Relaxed structures: P4/nmm PrOCl(001) on R3m BaTiO3(11-20)

4 cells of PrOCl(001) on 3 of BaTiO3(11-20), with [110] along [1-102]; the film is strained by +4.3% and −1.5% in the plane and −1.3% along its normal. The learned potential PET-MAD placed the film on the substrate, for up to three pairs of terminations. DFT then relaxed up to 6 Å on each side of the interface, with the rest of the substrate held and the rest of the film rigid, and the same atoms of each slab alone.

The interface (21 Ba, 24 Cl, 87 O, 24 Pr and 21 Ti atoms), relaxed in r2SCAN+rVV10:
177
Lattice="0.0153 5.6645 0 -12.0047 0 0 0 0 53.76" pbc="T T F"
O -10.03 4.232 7.207
O -6.028 4.232 7.207
O -2.026 4.232 7.207
Ba -8.007 5.642 8.239
Ba -4.006 5.642 8.239
Ba -0.004 5.642 8.239
O -8.044 2.667 8.382
O -4.043 2.667 8.382
O -0.041 2.667 8.382
Ti -10 3.031 8.462
Ti -5.999 3.031 8.462
Ti -1.997 3.031 8.462
O -10.047 1.244 9.723
O -6.046 1.244 9.723
O -2.044 1.244 9.723
O -10.034 4.158 9.874
O -6.033 4.158 9.874
O -2.031 4.158 9.874
Ti -9.947 0.079 11.181
Ti -5.945 0.079 11.181
Ti -1.943 0.079 11.181
Ba -7.998 2.823 11.237
Ba -3.997 2.823 11.237
Ba 0.005 2.823 11.237
O -8.064 5.612 11.184
O -4.062 5.612 11.184
O -0.061 5.612 11.184
O -10.043 1.338 12.602
O -6.042 1.338 12.602
O -2.04 1.338 12.602
O -10.036 4.17 12.637
O -6.034 4.17 12.637
O -2.032 4.17 12.637
O -8.064 2.771 14.033
O -4.062 2.771 14.033
O -0.06 2.771 14.033
Ti -9.958 2.886 14.033
Ti -5.956 2.886 14.033
Ti -1.955 2.886 14.033
Ba -7.99 5.661 14.033
Ba -3.989 5.661 14.033
Ba 0.013 5.661 14.033
O -10.036 4.17 15.429
O -6.034 4.17 15.429
O -2.032 4.17 15.429
O -10.043 1.338 15.464
O -6.042 1.338 15.464
O -2.04 1.338 15.464
Ti -9.966 0.054 16.86
Ti -5.964 0.054 16.86
Ti -1.962 0.054 16.86
Ba -7.998 2.829 16.86
Ba -3.997 2.829 16.86
Ba 0.005 2.829 16.86
O -8.056 5.604 16.86
O -4.054 5.604 16.86
O -0.053 5.604 16.86
O -10.043 1.338 18.256
O -6.042 1.338 18.256
O -2.04 1.338 18.256
O -10.036 4.17 18.291
O -6.034 4.17 18.291
O -2.032 4.17 18.291
O -8.064 2.771 19.687
O -4.062 2.771 19.687
O -0.06 2.771 19.687
Ti -9.958 2.886 19.687
Ti -5.956 2.886 19.687
Ti -1.955 2.886 19.687
Ba -7.99 5.661 19.687
Ba -3.989 5.661 19.687
Ba 0.013 5.661 19.687
O -10.038 1.343 21.149
O -6.051 1.349 21.148
O -2.041 1.352 21.092
O -10.032 4.164 21.071
O -6.04 4.163 21.069
O -2.03 4.192 21.092
Ti -9.941 0.069 22.541
Ti -5.964 0.078 22.54
Ba -11.992 2.805 22.485
Ba -7.997 2.823 22.532
Ba -4.002 2.824 22.48
O -8.059 5.614 22.534
O -4.076 5.614 22.515
Ti -1.929 5.626 22.486
O -0.056 5.605 22.507
O -2.037 1.405 23.831
O -10 4.168 23.902
O -6.077 4.172 23.908
O -10.052 1.263 23.996
O -6.05 1.267 23.999
O -2.039 4.312 23.952
Ti -1.961 2.63 25.235
O -4.023 2.778 25.176
O -0.093 2.769 25.186
Ti -10.005 2.997 25.32
Ti -5.896 3.014 25.322
Ba -0.049 5.618 25.322
Ba -3.942 5.653 25.322
O -8.093 2.745 25.423
Ba -7.991 5.651 25.449
O -2.046 1.436 26.587
O -10.329 4.171 26.607
O -5.735 4.217 26.607
Cl -2.028 4.248 27.539
Cl -10.458 1.388 27.615
Cl -5.656 1.415 27.595
Cl -8.035 4.325 28.245
Pr -2.039 1.456 28.997
Pr -10.9 4.261 29.089
Pr -5.174 4.264 29.092
Pr -8.048 1.453 29.381
O -3.557 0.031 30.154
O -0.536 0.029 30.16
O -3.55 2.858 30.172
O -0.528 2.857 30.172
O -9.592 0.038 30.446
O -6.504 0.04 30.444
O -9.581 2.86 30.441
O -6.502 2.86 30.438
Pr -2.035 4.282 31.328
Pr -11.132 1.441 31.502
Pr -4.957 1.442 31.5
Pr -8.037 4.287 31.585
Cl -8.045 1.446 32.811
Cl -2.043 1.446 32.811
Cl -11.039 4.279 32.811
Cl -5.036 4.279 32.811
Cl -11.046 1.448 34.545
Cl -5.044 1.448 34.545
Cl -8.037 4.28 34.545
Cl -2.035 4.28 34.545
Pr -8.048 1.448 35.864
Pr -2.046 1.448 35.864
Pr -11.042 4.28 35.864
Pr -5.04 4.28 35.864
O -9.555 0.032 37.032
O -6.552 0.032 37.037
O -3.552 0.032 37.032
O -0.55 0.032 37.037
O -9.545 2.864 37.037
O -6.546 2.865 37.032
O -3.543 2.864 37.037
O -0.543 2.865 37.032
Pr -11.048 1.45 38.204
Pr -5.046 1.45 38.204
Pr -8.039 4.282 38.204
Pr -2.037 4.282 38.204
Cl -8.045 1.446 39.525
Cl -2.043 1.446 39.525
Cl -11.039 4.279 39.525
Cl -5.036 4.279 39.525
Cl -11.046 1.448 41.258
Cl -5.044 1.448 41.258
Cl -8.037 4.28 41.258
Cl -2.035 4.28 41.258
Pr -8.053 1.45 42.624
Pr -2.051 1.45 42.624
Pr -11.047 4.282 42.624
Pr -5.044 4.282 42.624
O -9.555 0.033 43.817
O -6.55 0.033 43.82
O -3.553 0.033 43.817
O -0.547 0.033 43.82
O -9.543 2.865 43.82
O -6.547 2.866 43.817
O -3.541 2.865 43.82
O -0.544 2.866 43.817
Pr -11.05 1.449 45.019
Pr -5.048 1.449 45.019
Pr -8.041 4.281 45.019
Pr -2.039 4.281 45.019
Cl -8.05 1.446 46.434
Cl -2.048 1.446 46.434
Cl -11.044 4.279 46.434
Cl -5.042 4.279 46.434

The strained slab of P4/nmm PrOCl(001) alone (24 Cl, 24 O and 24 Pr atoms), relaxed in r2SCAN+rVV10:
72
Lattice="0.0153 5.6645 0 -12.0047 0 0 0 0 32" pbc="T T F"
Cl -11.052 1.448 6.7
Cl -5.05 1.448 6.7
Cl -8.042 4.28 6.7
Cl -2.041 4.28 6.7
Pr -8.049 1.449 8.103
Pr -2.047 1.449 8.103
Pr -11.043 4.281 8.103
Pr -5.041 4.281 8.103
O -9.554 0.033 9.277
O -6.553 0.033 9.279
O -3.552 0.033 9.277
O -0.55 0.033 9.279
O -9.546 2.865 9.279
O -6.545 2.865 9.277
O -3.544 2.865 9.279
O -0.543 2.865 9.277
Pr -11.051 1.449 10.451
Pr -5.048 1.449 10.451
Pr -8.042 4.281 10.451
Pr -2.04 4.281 10.451
Cl -8.049 1.448 11.777
Cl -2.047 1.448 11.777
Cl -11.042 4.281 11.777
Cl -5.04 4.281 11.777
Cl -11.05 1.45 13.511
Cl -5.048 1.45 13.511
Cl -8.041 4.282 13.511
Cl -2.039 4.282 13.511
Pr -8.052 1.45 14.83
Pr -2.05 1.45 14.83
Pr -11.046 4.282 14.83
Pr -5.043 4.282 14.83
O -9.559 0.034 15.998
O -6.556 0.034 16.003
O -3.556 0.034 15.998
O -0.553 0.034 16.003
O -9.549 2.866 16.003
O -6.55 2.866 15.998
O -3.547 2.866 16.003
O -0.547 2.866 15.998
Pr -11.052 1.452 17.17
Pr -5.05 1.452 17.17
Pr -8.043 4.284 17.17
Pr -2.041 4.284 17.17
Cl -8.049 1.448 18.49
Cl -2.047 1.448 18.49
Cl -11.042 4.281 18.49
Cl -5.04 4.281 18.49
Cl -11.05 1.45 20.224
Cl -5.048 1.45 20.224
Cl -8.041 4.282 20.224
Cl -2.039 4.282 20.224
Pr -8.057 1.452 21.59
Pr -2.055 1.452 21.59
Pr -11.05 4.284 21.59
Pr -5.048 4.284 21.59
O -9.559 0.035 22.783
O -6.554 0.035 22.785
O -3.557 0.035 22.783
O -0.551 0.035 22.785
O -9.547 2.867 22.785
O -6.55 2.867 22.783
O -3.545 2.867 22.785
O -0.548 2.867 22.783
Pr -11.054 1.451 23.985
Pr -5.051 1.451 23.985
Pr -8.045 4.283 23.985
Pr -2.043 4.283 23.985
Cl -8.054 1.448 25.399
Cl -2.052 1.448 25.399
Cl -11.048 4.28 25.399
Cl -5.045 4.28 25.399
